Relaxed point defects in Mg3N40CrIn36 (Pm)

Each is one defect in a periodic cell, named by the atoms that it adds and removes. Nearby atoms may have rearranged, and its site needn't be the most stable one. Unless it was free, the lattice is the bulk crystal's, which may come from another functional.

One interstitial Cu atom (Cr2CuIn72Mg6N80, net moment 0.8 μB), relaxed in r2SCAN with the lattice free:
161
Lattice="-0.0188 -7.0734 -5.7105 -0.0143 7.0705 -5.707 30.5346 0.0082 -5.621" pbc="T T T"
In 26.45 -0.022 -16.05
N 22.422 -0.009 -15.334
N 28.493 -0.021 -15.33
In 28.642 -3.531 -13.196
In 19.346 -1.771 -13.156
In 25.5 -1.786 -13.175
In 22.427 -0.004 -13.165
In 28.55 -0.034 -13.152
In 19.346 1.76 -13.156
In 25.506 1.778 -13.18
In 28.683 3.526 -13.16
N 14.126 -0.004 -13.125
In 16.284 -0.005 -13.117
N 29.768 1.716 -12.584
N 29.588 -5.335 -12.549
N 26.565 -3.541 -12.507
N 17.302 -1.771 -12.45
N 23.456 -1.778 -12.483
N 29.598 -1.759 -12.504
N 20.382 -0.005 -12.47
N 26.507 0.001 -12.487
N 23.462 1.767 -12.483
N 26.598 3.514 -12.5
N 29.628 5.319 -12.491
In 10.059 0.001 -12.443
N 17.302 1.761 -12.449
In 29.39 -5.316 -10.451
In 17.284 -5.311 -10.288
In 23.446 -5.303 -10.318
N 10.022 -3.539 -10.275
In 20.363 -3.541 -10.302
In 26.524 -3.521 -10.338
N 13.114 -1.774 -10.29
In 17.285 -1.77 -10.287
In 23.44 -1.776 -10.315
N 6.961 -1.75 -10.27
In 29.557 -1.734 -10.35
N 1.269 -1.522 -10.29
N 3.725 -0.007 -10.266
N 10.054 -0.001 -10.275
In 20.375 -0.003 -10.3
In 26.483 -0.002 -10.325
N 1.195 1.408 -10.3
N 6.944 1.748 -10.265
In 29.6 1.698 -10.323
N 13.116 1.769 -10.289
In 17.285 1.762 -10.286
In 23.454 1.771 -10.315
N 10.02 3.534 -10.272
In 20.366 3.53 -10.3
In 26.568 3.525 -10.334
In 17.288 5.302 -10.285
In 23.449 5.286 -10.314
In 29.566 5.35 -10.349
Cr 2.056 -0.069 -9.666
N 28.669 3.517 -9.671
N 19.347 -5.313 -9.614
N 25.507 -5.294 -9.643
In 7.974 -3.543 -9.581
In 14.13 -3.539 -9.623
N 16.292 -3.54 -9.614
N 22.418 -3.542 -9.624
N 28.595 -3.508 -9.627
In 11.065 -1.776 -9.585
N 19.348 -1.769 -9.613
N 25.493 -1.778 -9.63
In 8.014 0.003 -9.576
In 14.122 -0.003 -9.622
N 16.285 -0.004 -9.613
N 22.434 0 -9.623
N 28.534 -0.001 -9.644
In 11.068 1.773 -9.584
N 19.347 1.761 -9.611
N 25.512 1.784 -9.632
In 7.97 3.535 -9.579
In 14.132 3.533 -9.62
N 16.294 3.532 -9.612
N 22.42 3.528 -9.621
N 19.35 5.302 -9.611
N 25.508 5.268 -9.633
In 4.947 -1.771 -9.528
In 4.923 1.761 -9.523
Cu 0.37 1.259 -8.521
N 1.99 -0.023 -7.921
In 22.429 -3.541 -7.457
In 25.531 -1.796 -7.462
In 22.448 -0.007 -7.455
In 28.595 -0.028 -7.477
In 25.525 1.772 -7.464
In 22.432 3.53 -7.454
N 4.921 -5.355 -7.385
N 11.091 -5.297 -7.422
N 1.908 -3.538 -7.356
N 7.996 -3.537 -7.412
N 14.149 -3.537 -7.418
In 16.307 -3.538 -7.408
N 11.088 -1.775 -7.421
In 19.363 -1.769 -7.448
N 4.92 -1.718 -7.386
N 8.025 -0.002 -7.413
N 14.142 -0.003 -7.417
In 16.301 -0.003 -7.408
N 4.915 1.71 -7.379
N 11.09 1.771 -7.42
In 19.364 1.761 -7.446
N 7.997 3.532 -7.41
N 14.151 3.533 -7.415
In 16.309 3.533 -7.406
N 1.978 3.57 -7.372
N 11.091 5.297 -7.419
N 4.955 5.389 -7.395
Mg 1.105 -5.37 -6.934
Mg 1.113 -1.73 -6.864
Mg 1.14 5.365 -6.913
N 20.387 -3.541 -6.761
N 23.482 -1.783 -6.774
Mg 3.971 -0.013 -6.788
N 20.402 -0.006 -6.761
N 26.534 -0.011 -6.793
N 23.477 1.766 -6.774
N 20.39 3.531 -6.759
In 6.959 -5.316 -6.735
In 13.146 -5.302 -6.745
In 3.962 -3.541 -6.729
In 10.046 -3.537 -6.736
In 6.965 -1.758 -6.734
In 13.144 -1.773 -6.745
N 17.319 -1.769 -6.741
In 10.069 -0.002 -6.735
In 6.964 1.751 -6.731
In 13.146 1.768 -6.744
N 17.32 1.762 -6.741
In 10.049 3.533 -6.736
In 4.03 3.576 -6.743
In 6.987 5.326 -6.735
In 13.147 5.299 -6.743
Mg 1.376 1.879 -6.472
N 3.978 -3.537 -4.56
N 13.13 -1.772 -4.581
N 6.96 -1.749 -4.56
N 1.229 -1.501 -4.579
N 3.715 0.007 -4.593
N 10.069 -0.001 -4.567
In 20.394 -0.004 -4.592
N 6.962 1.746 -4.557
N 13.133 1.769 -4.581
N 4.005 3.536 -4.569
N 1.233 1.55 -4.447
In 11.082 -1.775 -3.876
Cr 2.047 -0.022 -3.874
In 8.028 -0.001 -3.869
In 14.139 -0.002 -3.913
N 16.302 -0.003 -3.904
In 11.085 1.772 -3.876
In 1.998 -3.49 -3.793
In 4.931 -1.734 -3.837
In 4.934 1.74 -3.825
In 2.039 3.543 -3.749
N 2.059 -0.015 -2.143
N 8.053 0.011 -1.706
Mg 3.971 0.008 -1.097
